Relaxed point defects in CaSrSeTe (R3m)

Each is one defect in a periodic cell, named by the atoms that it adds and removes. Nearby atoms may have rearranged, and its site needn't be the most stable one. Unless it was free, the lattice is the bulk crystal's, which may come from another functional.

Se in place of one Ca atom (Ca20Se22Sr21Te21, charge +1, atomic moments summing to 0.6 μB), relaxed in r2SCAN+rVV10:
84
Lattice="-8.8526 -7.6665 0 2.2131 -11.4998 0 -4.4263 -2.5555 22.0937" pbc="T T T"
Ca -4.418 -15.336 0.007
Ca -6.637 -11.498 0.009
Ca -2.217 -11.494 0.012
Ca -8.848 -7.677 0.007
Ca -4.424 -7.665 0.004
Ca 0.009 -7.662 0.009
Ca -2.212 -3.836 0.004
Se -6.637 -14.054 1.638
Se -2.211 -14.054 1.638
Se -4.426 -10.221 1.64
Se 0.003 -10.223 1.636
Se -6.638 -6.39 1.64
Se -2.21 -6.386 1.639
Se 0.004 -2.555 1.641
Sr -6.643 -16.612 3.399
Sr -4.426 -12.778 3.397
Sr 0.002 -12.78 3.4
Sr -6.636 -8.94 3.402
Sr -2.213 -8.944 3.398
Sr -4.428 -5.109 3.4
Sr 0.003 -5.109 3.401
Te -4.441 -15.333 5.458
Te -6.635 -11.49 5.458
Te -2.211 -11.506 5.455
Te -8.854 -7.667 5.467
Te -4.422 -7.662 5.468
Te -0.005 -7.662 5.463
Te -2.213 -3.837 5.468
Ca -2.226 -14.07 7.245
Ca -4.412 -10.219 7.25
Ca -0.012 -10.217 7.249
Ca -6.656 -14.039 7.251
Ca -8.85 -10.231 7.254
Ca -6.636 -6.382 7.253
Ca -2.213 -6.387 7.275
Se -6.655 -16.597 8.93
Se -4.431 -12.781 8.9
Se -0.01 -12.79 8.923
Se -2.186 -8.962 8.941
Se -6.625 -8.938 8.934
Se -4.46 -5.124 8.943
Se -8.851 -12.74 8.951
Sr -8.865 -7.663 10.554
Sr -8.846 -15.269 10.687
Sr -4.469 -15.288 10.675
Sr -2.24 -11.559 10.67
Sr -6.576 -11.488 10.678
Sr -4.371 -7.708 10.676
Sr -2.281 -3.846 10.675
Te -2.257 -14.11 12.81
Te -6.664 -14.002 12.813
Te -4.355 -10.209 12.812
Te -2.213 -6.362 12.825
Te -8.935 -17.859 12.875
Te -8.848 -10.277 12.884
Te -6.589 -6.387 12.885
Se -8.833 -7.672 13.653
Ca -8.807 -15.258 14.83
Ca -4.487 -15.276 14.835
Ca -2.23 -11.586 14.835
Ca -11.158 -11.498 14.835
Ca -6.548 -11.481 14.841
Ca -4.366 -7.747 14.845
Se -8.862 -12.731 16.337
Se -2.159 -8.954 16.34
Se -4.457 -5.147 16.339
Se -6.643 -16.484 16.355
Se -4.421 -12.781 16.388
Se -11.172 -9.016 16.358
Se -6.515 -9.005 16.361
Sr -8.792 -17.925 18.089
Sr -8.844 -10.157 18.087
Sr -6.696 -6.42 18.089
Sr -11.059 -14.055 18.178
Sr -2.223 -14.089 18.205
Sr -6.659 -14.032 18.202
Sr -4.385 -10.22 18.203
Te -11.035 -19.17 20.241
Te -8.859 -15.354 20.233
Te -4.445 -15.352 20.24
Te -11.039 -11.5 20.226
Te -6.643 -11.476 20.238
Te -8.848 -7.669 20.225
Te -4.434 -7.647 20.227

Se in place of one Ca atom (Ca20Se22Sr21Te21, charge -1, atomic moments summing to 0.6 μB), relaxed in r2SCAN+rVV10:
84
Lattice="-8.8526 -7.6665 0 2.2131 -11.4998 0 -4.4263 -2.5555 22.0937" pbc="T T T"
Ca -4.447 -15.319 0
Ca -6.66 -11.491 -0.001
Ca -2.228 -11.491 0.002
Ca 2.186 -11.488 0
Ca -4.449 -7.657 -0.002
Ca -0.016 -7.658 0.002
Ca -2.235 -3.824 -0.002
Se -6.665 -14.035 1.611
Se -2.234 -14.039 1.597
Se -4.459 -10.21 1.607
Se -0.027 -10.215 1.6
Se -6.664 -6.373 1.587
Se -2.238 -6.386 1.588
Se -0.031 -2.553 1.589
Sr -6.664 -16.615 3.438
Sr -4.431 -12.77 3.399
Sr -6.721 -8.919 3.416
Sr -2.232 -8.933 3.406
Sr -4.446 -5.092 3.423
Sr -0.061 -5.094 3.438
Sr 0.003 -12.784 3.475
Te -4.448 -15.283 5.45
Te -6.678 -11.482 5.445
Te -2.253 -11.47 5.439
Te -4.489 -7.697 5.401
Te -0.025 -7.658 5.446
Te -2.236 -3.84 5.439
Te -8.87 -7.665 5.452
Ca -6.683 -6.355 7.228
Ca -2.334 -6.406 7.188
Ca -6.656 -14.023 7.304
Ca -2.158 -14.026 7.281
Ca 0.001 -10.259 7.281
Ca -4.458 -10.222 7.315
Se -8.01 -10.913 8.243
Se -6.636 -16.606 8.918
Se -9.03 -13.1 8.914
Se -4.426 -12.789 8.929
Se -2.217 -8.921 8.917
Se -4.436 -5.087 8.902
Se -0.152 -12.675 8.978
Se -6.441 -8.735 8.954
Sr -8.858 -7.737 10.597
Sr -2.185 -3.753 10.604
Sr -4.414 -15.347 10.692
Sr -2.253 -11.47 10.724
Sr -4.334 -7.586 10.744
Sr -8.831 -15.458 10.773
Sr -6.561 -11.495 10.756
Te -8.834 -17.933 12.834
Te -6.628 -14.061 12.816
Te -2.204 -14.061 12.801
Te -8.836 -10.231 12.785
Te -4.41 -10.183 12.848
Te -6.646 -6.397 12.792
Te -2.162 -6.347 12.815
Ca -8.844 -15.341 14.696
Ca -4.414 -15.34 14.675
Ca -11.056 -11.481 14.672
Ca -6.633 -11.496 14.693
Ca -2.208 -11.51 14.693
Ca -8.832 -7.672 14.673
Ca -4.415 -7.63 14.687
Se -6.634 -16.609 16.319
Se -8.849 -12.77 16.317
Se -4.426 -12.778 16.319
Se -11.06 -8.942 16.319
Se -6.638 -8.937 16.317
Se -2.212 -8.935 16.319
Se -4.422 -5.1 16.32
Sr -8.856 -17.881 18.11
Sr -6.643 -14.05 18.112
Sr -11.067 -14.045 18.114
Sr -2.215 -14.047 18.114
Sr -8.854 -10.215 18.114
Sr -4.431 -10.214 18.109
Sr -6.644 -6.383 18.112
Te -11.079 -19.156 20.195
Te -8.864 -15.324 20.194
Te -4.438 -15.326 20.193
Te -11.079 -11.488 20.195
Te -6.649 -11.495 20.196
Te -8.866 -7.656 20.194
Te -4.437 -7.659 20.194

Se in place of one Ca atom (Ca20Se22Sr21Te21, charge -3, atomic moments summing to 0.6 μB), relaxed in r2SCAN+rVV10:
84
Lattice="-8.8526 -7.6665 0 2.2131 -11.4998 0 -4.4263 -2.5555 22.0937" pbc="T T T"
Ca -4.427 -15.339 0.009
Ca -6.645 -11.505 0.01
Ca -2.214 -11.51 0.008
Ca -8.851 -7.675 0.012
Ca -4.431 -7.669 0.006
Ca -0.001 -7.67 0.005
Ca -2.213 -3.84 0.012
Se -6.649 -14.061 1.571
Se -2.211 -14.058 1.577
Se -4.431 -10.225 1.567
Se -0.007 -10.236 1.567
Se -6.635 -6.398 1.572
Se -2.209 -6.394 1.573
Se -0.003 -2.567 1.574
Sr -6.642 -16.628 3.42
Sr -4.445 -12.786 3.433
Sr -2.217 -8.955 3.393
Sr -4.419 -5.104 3.443
Sr 0.036 -12.809 3.489
Sr -6.669 -8.976 3.48
Sr -0.008 -5.088 3.5
Te -4.449 -15.351 5.433
Te -6.631 -11.523 5.419
Te -2.22 -11.492 5.385
Te -4.405 -7.683 5.391
Te -0.023 -7.718 5.399
Te -8.844 -7.646 5.391
Te -2.232 -3.848 5.444
Ca -6.721 -14.061 7.279
Ca -2.233 -14.033 7.272
Ca 0.007 -10.306 7.299
Ca -4.428 -10.235 7.272
Ca -6.626 -6.453 7.279
Ca -2.193 -6.409 7.292
Se -8.655 -9.903 8.592
Se -6.587 -16.676 8.901
Se -4.547 -12.794 8.894
Se -2.199 -8.975 8.914
Se -4.388 -5.047 8.905
Se -8.897 -13.271 9.001
Se -0.493 -12.58 8.998
Se -6.124 -8.717 9.016
Sr -1.992 -3.685 10.419
Sr -6.839 -11.422 10.473
Sr -8.852 -7.778 10.566
Sr -4.412 -15.33 10.657
Sr -8.818 -15.546 10.759
Sr -2.449 -11.439 10.765
Sr -4.219 -7.509 10.789
Te -2.197 -14.078 12.797
Te -6.63 -14.047 12.797
Te -6.645 -6.383 12.811
Te -8.875 -17.979 12.876
Te -8.852 -10.215 12.881
Te -4.516 -10.171 12.868
Te -2.108 -6.329 12.874
Ca -4.422 -15.328 14.639
Ca -8.823 -15.353 14.67
Ca -11.065 -11.475 14.655
Ca -6.657 -11.516 14.656
Ca -2.257 -11.522 14.666
Ca -8.835 -7.673 14.666
Ca -4.407 -7.632 14.669
Se -6.633 -16.614 16.336
Se -8.845 -12.786 16.346
Se -4.435 -12.789 16.338
Se -2.213 -8.951 16.336
Se -11.078 -8.947 16.344
Se -6.634 -8.938 16.343
Se -4.427 -5.105 16.336
Sr -8.854 -17.896 18.099
Sr -11.062 -14.057 18.096
Sr -6.641 -14.061 18.106
Sr -2.214 -14.059 18.105
Sr -8.852 -10.223 18.096
Sr -4.431 -10.226 18.099
Sr -6.639 -6.391 18.102
Te -11.065 -19.172 20.189
Te -8.857 -15.339 20.188
Te -4.425 -15.34 20.191
Te -11.066 -11.504 20.187
Te -6.642 -11.506 20.187
Te -8.853 -7.668 20.187
Te -4.425 -7.67 20.186

Te in place of one Sr atom (Ca21Se21Sr20Te22, charge -2), relaxed in r2SCAN+rVV10:
84
Lattice="-8.8526 -7.6665 0 2.2131 -11.4998 0 -4.4263 -2.5555 22.0937" pbc="T T T"
Ca -6.65 -11.545 0.048
Ca 2.112 -11.433 0.033
Ca 0.025 -7.674 0.048
Se -6.628 -14.055 1.686
Se -2.212 -14.022 1.681
Se -4.422 -10.225 1.665
Se 0.006 -10.216 1.722
Se -6.649 -6.357 1.671
Se -2.21 -6.362 1.669
Se -0.026 -2.544 1.667
Sr -6.625 -16.601 3.449
Sr -4.417 -12.754 3.433
Sr 0.001 -12.771 3.448
Sr -6.633 -8.924 3.389
Sr -2.229 -8.922 3.413
Sr -4.425 -5.099 3.409
Sr -0.011 -5.097 3.427
Te -4.415 -15.315 5.483
Te -6.64 -11.48 5.469
Te -2.206 -11.478 5.485
Te -8.84 -7.66 5.485
Te 0 -7.655 5.475
Te -4.43 -7.647 5.473
Te -2.213 -3.825 5.485
Ca -6.639 -14.038 7.307
Ca -2.203 -14.04 7.313
Ca -8.846 -10.213 7.313
Ca -4.424 -10.202 7.307
Ca 0.01 -10.207 7.313
Ca -6.631 -6.372 7.312
Ca -2.21 -6.377 7.311
Se -6.628 -16.596 8.909
Se -8.852 -12.763 8.923
Se -4.422 -12.764 8.91
Se 0.016 -12.771 8.916
Se -6.625 -8.93 8.918
Se -2.208 -8.932 8.918
Se -4.411 -5.086 8.916
Sr -8.841 -15.322 10.727
Sr -4.412 -15.32 10.732
Sr -6.634 -11.495 10.724
Sr -2.2 -11.517 10.712
Sr -8.826 -7.653 10.725
Sr -4.415 -7.622 10.722
Sr -2.202 -3.813 10.772
Te -8.842 -17.927 12.73
Te -4.387 -10.177 12.72
Te -6.614 -14.05 12.759
Te -2.208 -14.063 12.81
Te -8.826 -10.191 12.783
Te -6.644 -6.365 12.789
Te -2.204 -6.369 12.793
Ca -8.859 -15.503 14.635
Ca -4.444 -15.311 14.738
Ca -2.27 -11.473 14.684
Ca -6.511 -11.375 14.673
Ca -4.418 -7.625 14.703
Ca -8.838 -7.707 14.775
Ca -10.982 -11.43 14.878
Se -8.599 -12.934 15.777
Se -8.985 -20.249 16.164
Se -6.533 -8.88 16.241
Se -6.651 -16.599 16.331
Se -4.412 -12.775 16.347
Se -2.23 -8.954 16.315
Se -4.476 -5.114 16.32
Te -9.519 -11.586 17.982
Sr -8.822 -17.937 18.122
Sr -2.027 -14.073 18.107
Sr -6.797 -13.885 18.115
Sr -4.525 -10.233 18.139
Sr -6.705 -6.443 18.122
Sr -11.187 -14.168 18.165
Te -11.06 -19.146 20.22
Te -8.884 -15.335 20.244
Te -4.439 -15.3 20.162
Te -4.48 -7.686 20.284
Te -8.862 -7.645 20.259
Te -6.525 -11.509 20.378
Te -11.177 -11.503 20.492
Ca -8.805 -10.189 21.994
Ca -8.827 -17.894 22.086
Ca -6.628 -14.052 22.088
Ca -6.689 -6.342 22.077

Te in place of one Sr atom (Ca21Se21Sr20Te22, charge -4), relaxed in r2SCAN+rVV10:
84
Lattice="-8.8526 -7.6665 0 2.2131 -11.4998 0 -4.4263 -2.5555 22.0937" pbc="T T T"
Ca -4.452 -15.332 0.014
Ca -6.672 -11.508 0.002
Ca -0.012 -7.694 0.01
Se -6.653 -14.061 1.692
Se -2.218 -14.032 1.721
Se 0.017 -10.255 1.715
Se -4.443 -10.245 1.668
Se -6.667 -6.393 1.671
Se -2.208 -6.389 1.675
Se -0.038 -2.573 1.708
Sr -6.636 -16.626 3.425
Sr -4.435 -12.769 3.424
Sr -0.006 -12.785 3.45
Sr -6.64 -8.945 3.383
Sr -2.229 -8.95 3.379
Sr -4.431 -5.126 3.38
Sr -0.019 -5.123 3.425
Te -4.42 -15.336 5.465
Te -6.649 -11.492 5.466
Te -2.219 -11.486 5.479
Te -8.841 -7.676 5.478
Te -4.424 -7.667 5.459
Te -0.006 -7.682 5.467
Te -2.223 -3.845 5.48
Ca -6.641 -14.053 7.305
Ca -2.209 -14.047 7.314
Ca -8.85 -10.224 7.327
Ca -4.434 -10.216 7.318
Ca 0.01 -10.23 7.318
Ca -6.626 -6.391 7.314
Ca -2.203 -6.387 7.32
Se -6.609 -16.619 8.88
Se -8.843 -12.773 8.9
Se -4.441 -12.78 8.885
Se 0.013 -12.768 8.902
Se -6.63 -8.945 8.905
Se -2.201 -8.944 8.88
Se -4.414 -5.087 8.885
Sr -8.791 -15.37 10.722
Sr -2.246 -11.51 10.731
Sr -4.394 -7.615 10.726
Sr -4.412 -15.319 10.765
Sr -6.648 -11.523 10.787
Sr -8.797 -7.659 10.784
Sr -2.218 -3.784 10.779
Te -8.858 -18.001 12.7
Te -4.494 -10.139 12.672
Te -2.053 -6.33 12.651
Te -6.62 -14.061 12.796
Te -2.213 -14.049 12.791
Te -8.849 -10.211 12.776
Te -6.605 -6.362 12.774
Ca -8.798 -15.647 14.635
Ca -2.517 -11.363 14.633
Ca -4.074 -7.396 14.604
Ca -4.412 -15.334 14.738
Ca -6.897 -11.353 15.035
Ca -8.795 -7.94 15.025
Ca -10.778 -11.285 15.119
Se -6.039 -8.634 15.937
Se -9.364 -20.158 16.088
Se -8.898 -13.339 16.075
Se -6.579 -16.694 16.342
Se -4.551 -12.786 16.347
Se -2.196 -8.953 16.367
Se -4.372 -5.003 16.35
Te -8.726 -10.126 17.317
Sr -8.805 -18.027 18.105
Sr -11.018 -13.993 18.108
Sr -6.768 -13.977 18.109
Sr -2.15 -14.001 18.111
Sr -4.648 -10.211 18.074
Sr -6.709 -6.619 18.085
Te -11.098 -19.143 20.245
Te -4.457 -15.368 20.174
Te -8.887 -15.359 20.259
Te -4.436 -7.701 20.252
Te -11.179 -11.558 20.355
Te -6.576 -11.583 20.402
Te -8.873 -7.568 20.411
Ca -8.882 -10.24 21.892
Ca -6.627 -14.105 22.091
Ca -2.265 -14.075 22.068
Ca -6.646 -6.369 22.089

Te in place of one Sr atom (Ca21Se21Sr20Te22, charge -1, atomic moments summing to 0.6 μB), relaxed in r2SCAN+rVV10:
84
Lattice="-8.8526 -7.6665 0 2.2131 -11.4998 0 -4.4263 -2.5555 22.0937" pbc="T T T"
Ca -6.643 -11.559 0.049
Ca -2.227 -11.525 0.01
Ca 0.019 -7.624 0.04
Ca 2.103 -11.411 0.052
Se -4.431 -10.218 1.637
Se -2.212 -6.368 1.647
Se -0.021 -2.537 1.636
Se -6.637 -14.058 1.669
Se -2.218 -14.031 1.666
Se -0.026 -10.196 1.677
Se -6.658 -6.368 1.652
Sr -4.424 -12.757 3.44
Sr -0.004 -12.769 3.444
Sr -6.642 -8.93 3.404
Sr -2.238 -8.923 3.425
Sr -4.432 -5.099 3.423
Sr -0.012 -5.09 3.435
Sr -6.637 -16.602 3.452
Te -4.425 -15.316 5.475
Te -6.642 -11.482 5.467
Te -2.211 -11.478 5.476
Te -8.848 -7.66 5.475
Te -0.008 -7.654 5.467
Te -4.434 -7.649 5.469
Te -2.216 -3.823 5.477
Ca -6.642 -14.04 7.304
Ca -2.208 -14.04 7.309
Ca -8.847 -10.21 7.311
Ca -4.426 -10.203 7.308
Ca 0.005 -10.207 7.31
Ca -6.636 -6.374 7.308
Ca -2.213 -6.377 7.31
Se -6.634 -16.597 8.916
Se -8.849 -12.764 8.924
Se -4.425 -12.766 8.915
Se 0.012 -12.768 8.919
Se -6.626 -8.929 8.924
Se -2.209 -8.928 8.922
Se -4.42 -5.09 8.921
Sr -8.842 -15.322 10.723
Sr -4.426 -15.324 10.724
Sr -6.629 -11.494 10.722
Sr -2.204 -11.5 10.705
Sr -8.828 -7.651 10.72
Sr -4.415 -7.63 10.726
Sr -2.206 -3.819 10.736
Te -8.837 -17.925 12.757
Te -2.223 -14.054 12.791
Te -6.623 -14.048 12.794
Te -8.838 -10.196 12.774
Te -4.391 -10.187 12.753
Te -6.641 -6.368 12.804
Te -2.194 -6.368 12.8
Ca -8.848 -15.478 14.641
Ca -4.429 -15.324 14.717
Ca -2.24 -11.487 14.686
Ca -11.048 -11.414 14.736
Ca -6.566 -11.392 14.672
Ca -4.405 -7.628 14.7
Ca -8.839 -7.726 14.767
Se -8.733 -12.881 15.899
Se -11.177 -8.857 16.215
Se -6.537 -8.885 16.242
Se -6.641 -16.617 16.329
Se -4.444 -12.773 16.335
Se -2.204 -8.95 16.327
Se -4.405 -5.086 16.345
Sr -8.819 -17.971 18.12
Sr -11.071 -14.099 18.129
Sr -6.73 -14.004 18.105
Sr -2.147 -14.024 18.104
Sr -4.497 -10.202 18.103
Sr -6.681 -6.451 18.117
Te -9.199 -11.502 18.265
Te -11.095 -19.139 20.218
Te -8.871 -15.355 20.233
Te -4.43 -15.308 20.181
Te -4.437 -7.661 20.231
Te -6.578 -11.516 20.311
Te -8.855 -7.663 20.254
Te -11.199 -11.508 20.432
Ca -8.829 -17.902 22.089
Ca -8.842 -10.165 22.052
Ca -6.677 -6.36 22.077

Te in place of one Sr atom (Ca21Se21Sr20Te22, charge -3, atomic moments summing to 0.6 μB), relaxed in r2SCAN+rVV10:
84
Lattice="-8.8526 -7.6665 0 2.2131 -11.4998 0 -4.4263 -2.5555 22.0937" pbc="T T T"
Ca -4.469 -15.327 0.042
Ca -0.021 -7.714 0.003
Ca -2.214 -3.823 0.027
Se -6.662 -14.058 1.682
Se -2.221 -14.028 1.727
Se 0.012 -10.26 1.689
Se -4.445 -10.241 1.652
Se -6.671 -6.411 1.667
Se -2.206 -6.404 1.674
Se -0.018 -2.572 1.691
Sr -6.641 -16.628 3.419
Sr -4.44 -12.768 3.425
Sr -0.003 -12.783 3.445
Sr -2.228 -8.956 3.387
Sr -6.638 -8.947 3.396
Sr -4.435 -5.131 3.382
Sr -0.015 -5.124 3.425
Te -4.424 -15.335 5.467
Te -6.648 -11.494 5.478
Te -2.22 -11.49 5.486
Te -8.844 -7.672 5.485
Te -4.425 -7.667 5.468
Te -0.004 -7.678 5.471
Te -2.222 -3.844 5.483
Ca -6.638 -14.052 7.306
Ca -2.215 -14.048 7.31
Ca -8.85 -10.22 7.322
Ca -4.43 -10.213 7.32
Ca 0.007 -10.221 7.313
Ca -6.629 -6.387 7.31
Ca -2.206 -6.388 7.315
Se -6.618 -16.611 8.903
Se -8.844 -12.772 8.913
Se -4.433 -12.774 8.906
Se 0.01 -12.757 8.912
Se -6.633 -8.936 8.921
Se -2.195 -8.937 8.908
Se -4.419 -5.09 8.904
Sr -8.797 -15.347 10.734
Sr -2.224 -11.498 10.739
Sr -4.398 -7.626 10.722
Sr -2.216 -3.781 10.737
Sr -4.422 -15.318 10.757
Sr -6.643 -11.506 10.77
Sr -8.82 -7.648 10.764
Te -4.47 -10.16 12.694
Te -2.08 -6.302 12.695
Te -8.852 -17.939 12.761
Te -2.216 -14.058 12.786
Te -6.616 -14.033 12.815
Te -8.859 -10.205 12.78
Te -6.608 -6.37 12.785
Ca -4.107 -7.469 14.602
Ca -8.808 -15.48 14.695
Ca -4.421 -15.34 14.741
Ca -2.455 -11.403 14.659
Ca -8.832 -7.792 14.842
Ca -10.949 -11.38 14.903
Ca -6.865 -11.397 14.95
Se -6.017 -8.794 15.973
Se -9.359 -20.341 16.144
Se -8.927 -13.111 16.21
Se -6.596 -16.659 16.325
Se -4.568 -12.795 16.344
Se -4.412 -5.083 16.334
Se -2.135 -8.971 16.356
Te -8.564 -9.603 17.305
Sr -8.745 -18.12 18.108
Sr -11.063 -14.057 18.13
Sr -2.251 -14.079 18.132
Sr -6.747 -14.049 18.138
Sr -4.503 -10.25 18.127
Sr -6.762 -6.685 18.093
Te -11.075 -19.178 20.24
Te -8.895 -15.394 20.24
Te -4.468 -15.408 20.188
Te -4.452 -7.712 20.25
Te -6.587 -11.588 20.326
Te -11.13 -11.542 20.254
Te -8.879 -7.552 20.486
Ca -8.869 -10.252 21.91
Ca -11.09 -14.054 22.071
Ca -6.639 -14.103 22.084
Ca -4.451 -2.603 22.058

Te in place of one Ca atom (Ca20Se21Sr21Te22, charge -4), relaxed in r2SCAN+rVV10:
84
Lattice="-8.8526 -7.6665 0 2.2131 -11.4998 0 -4.4263 -2.5555 22.0937" pbc="T T T"
Se -6.621 -14.05 1.646
Se -4.442 -10.217 1.648
Se 0 -10.221 1.65
Se -0.001 -2.573 1.642
Se -2.227 -14.052 1.653
Se -6.639 -6.401 1.65
Se -2.205 -6.384 1.652
Sr -6.63 -16.615 3.397
Sr -4.427 -12.774 3.414
Sr -0.007 -12.777 3.394
Sr -6.645 -8.949 3.406
Sr -2.216 -8.936 3.398
Sr -4.426 -5.106 3.398
Sr 0.006 -5.114 3.405
Te -4.422 -15.34 5.448
Te -2.208 -11.487 5.447
Te -8.856 -7.666 5.447
Te -4.438 -7.658 5.436
Te 0.008 -7.678 5.435
Te -2.204 -3.822 5.435
Te -6.647 -11.5 5.452
Ca -6.642 -14.07 7.307
Ca -2.195 -14.046 7.305
Ca -8.853 -10.202 7.337
Ca -4.44 -10.204 7.304
Ca 0.015 -10.226 7.337
Ca -6.651 -6.395 7.336
Ca -2.21 -6.384 7.284
Se -8.857 -12.787 8.846
Se -2.222 -8.924 8.841
Se -4.403 -5.105 8.845
Se -6.639 -16.615 8.902
Se -4.427 -12.771 8.856
Se 0.008 -12.776 8.9
Se -6.639 -8.933 8.904
Sr -8.864 -15.306 10.733
Sr -4.408 -15.333 10.71
Sr -6.647 -11.501 10.722
Sr -2.217 -11.483 10.708
Sr -4.393 -7.655 10.741
Sr -2.214 -3.852 10.742
Sr -8.845 -7.663 10.971
Te -8.972 -17.809 12.652
Te -6.604 -14.046 12.743
Te -2.232 -14.035 12.742
Te -8.858 -10.355 12.68
Te -4.424 -10.251 12.739
Te -6.507 -6.317 12.676
Te -2.198 -6.387 12.817
Ca -8.737 -15.369 14.705
Ca -4.469 -15.357 14.716
Ca -2.144 -11.528 14.711
Ca -11.097 -11.409 14.702
Ca -6.631 -11.441 14.711
Ca -4.47 -7.744 14.698
Te -8.89 -7.646 15.574
Se -4.429 -12.772 16.305
Se -8.917 -12.692 16.288
Se -2.093 -8.938 16.28
Se -4.465 -5.227 16.288
Se -6.593 -15.971 16.525
Se -11.651 -9.26 16.514
Se -6.097 -9.274 16.489
Sr -8.639 -17.988 17.817
Sr -8.891 -9.985 17.798
Sr -6.839 -6.546 17.788
Sr -11.063 -14.063 18.039
Sr -2.489 -14.296 18.208
Sr -6.703 -13.716 18.208
Sr -4.111 -10.339 18.199
Te -8.865 -15.34 20.2
Te -11.055 -11.511 20.198
Te -8.853 -7.676 20.25
Te -4.428 -7.654 20.196
Te -10.958 -19.251 20.312
Te -4.57 -15.395 20.327
Te -6.619 -11.358 20.319
Ca -8.821 -17.871 22.037
Ca -11.067 -14.06 22.029
Ca -8.891 -10.207 22.04
Ca -6.642 -6.432 22.038
Ca -6.688 -14.019 22.079
Ca -4.37 -10.202 22.076
Ca -4.441 -2.615 22.071

Sr in place of one Se atom (Ca21Se20Sr22Te21, charge +2), relaxed in r2SCAN+rVV10:
84
Lattice="-8.8526 -7.6665 0 2.2131 -11.4998 0 -4.4263 -2.5555 22.0937" pbc="T T T"
Ca -4.431 -15.331 0.01
Ca -4.433 -7.754 0.048
Ca -0.073 -7.623 0.046
Ca -2.134 -11.458 0.052
Sr -0.005 -2.562 0.115
Se -6.627 -14.099 1.641
Se -2.261 -14.055 1.644
Se -6.616 -6.352 1.647
Se -4.371 -10.253 1.665
Se 0.012 -10.156 1.668
Se -2.265 -6.415 1.663
Sr -6.62 -16.608 3.542
Sr -4.435 -12.792 3.537
Sr -0.011 -12.769 3.51
Sr -6.621 -8.943 3.509
Sr -2.209 -8.944 3.525
Sr -4.434 -5.096 3.54
Sr -0.001 -5.127 3.51
Te -4.424 -15.334 5.527
Te -6.648 -11.499 5.497
Te -2.211 -11.504 5.501
Te -8.85 -7.675 5.492
Te -4.428 -7.666 5.504
Te 0.004 -7.664 5.504
Te -2.206 -3.828 5.498
Ca -2.206 -14.056 7.365
Ca -6.639 -14.049 7.365
Ca -8.851 -10.22 7.356
Ca -4.431 -10.224 7.36
Ca 0.005 -10.228 7.36
Ca -6.645 -6.393 7.364
Ca -2.21 -6.384 7.362
Se -2.212 -8.945 8.949
Se -4.424 -5.113 8.95
Se -6.642 -16.613 8.954
Se -8.85 -12.775 8.953
Se -4.424 -12.774 8.953
Se 0.002 -12.779 8.954
Se -6.639 -8.944 8.953
Sr -8.852 -15.331 10.739
Sr -4.424 -15.332 10.735
Sr -6.638 -11.498 10.74
Sr -2.215 -11.498 10.739
Sr -8.853 -7.67 10.741
Sr -4.426 -7.666 10.739
Sr -2.212 -3.837 10.741
Te -8.855 -17.89 12.831
Te -6.631 -14.054 12.828
Te -2.209 -14.056 12.823
Te -8.856 -10.23 12.831
Te -4.43 -10.217 12.83
Te -6.644 -6.381 12.823
Te -2.216 -6.393 12.825
Ca -8.85 -15.328 14.664
Ca -4.406 -15.33 14.673
Ca -11.076 -11.519 14.674
Ca -6.64 -11.501 14.667
Ca -2.219 -11.502 14.666
Ca -8.85 -7.671 14.665
Ca -4.442 -7.648 14.672
Se -6.603 -16.594 16.312
Se -8.854 -12.817 16.332
Se -4.396 -12.759 16.332
Se -11.074 -8.986 16.311
Se -6.675 -8.93 16.332
Se -2.249 -8.919 16.31
Se -4.43 -5.112 16.389
Sr -8.856 -17.887 17.937
Sr -6.571 -14.018 18.038
Sr -8.859 -10.3 18.04
Sr -4.49 -10.181 18.041
Sr -11.052 -14.084 18.091
Sr -2.2 -14.029 18.095
Sr -6.675 -6.395 18.092
Te -11.095 -18.93 20.08
Te -8.624 -15.423 20.084
Te -9.056 -7.816 20.08
Te -6.64 -11.497 20.211
Te -4.387 -15.336 20.309
Te -11.088 -11.552 20.312
Te -4.453 -7.634 20.31
Ca -10.493 -14.382 22.049
Ca -7.222 -6.723 22.046
Ca -11.066 -21.064 22.051
